Relaxed structures: F-43m ZnSe(110) on I4mm BaSrTi2O6(100) [perovskite (110)]

2 cells of ZnSe(110) on 1 of BaSrTi2O6(100), with [001] along [010]; the film is strained by −0.7% and −1.2% in the plane and +0.8% along its normal. The learned potential PET-MAD placed the film on the substrate, for up to three pairs of terminations. DFT then relaxed up to 6 Å on each side of the interface, with the rest of the substrate held and the rest of the film rigid, and the same atoms of each slab alone.

The strained slab of F-43m ZnSe(110) alone (20 Se and 20 Zn atoms), relaxed in r2SCAN+rVV10:
40
Lattice="5.5771 0 0 0 7.928 0 0 0 32" pbc="T T F"
Se 4.707 3.865 6.787
Se 4.705 7.83 6.787
Zn 0.258 1.883 7.426
Zn 0.257 5.848 7.426
Zn 3.478 3.865 8.881
Zn 3.478 7.829 8.881
Se 2.057 1.882 8.991
Se 2.057 5.847 8.992
Zn 0.664 1.881 11.002
Se 4.824 3.862 10.954
Zn 0.663 5.845 11.002
Se 4.824 7.827 10.954
Se 2.058 1.878 12.985
Zn 3.466 3.86 12.985
Se 2.058 5.842 12.985
Zn 3.466 7.824 12.985
Zn 0.677 1.878 14.997
Se 4.846 3.86 14.996
Zn 0.677 5.842 14.997
Se 4.846 7.824 14.996
Se 2.058 1.878 17.008
Zn 3.466 3.86 17.008
Se 2.058 5.842 17.008
Zn 3.466 7.824 17.008
Zn 0.677 1.878 19.019
Se 4.846 3.86 19.019
Zn 0.677 5.842 19.019
Se 4.846 7.824 19.019
Se 2.04 1.883 21.047
Zn 3.454 3.866 21.002
Se 2.04 5.847 21.047
Zn 3.454 7.83 21.002
Se 4.853 3.869 23.009
Se 4.853 7.833 23.009
Zn 0.695 1.887 23.122
Zn 0.695 5.851 23.122
Zn 3.055 3.869 24.573
Zn 3.055 7.833 24.573
Se 1.928 1.887 25.213
Se 1.928 5.851 25.213
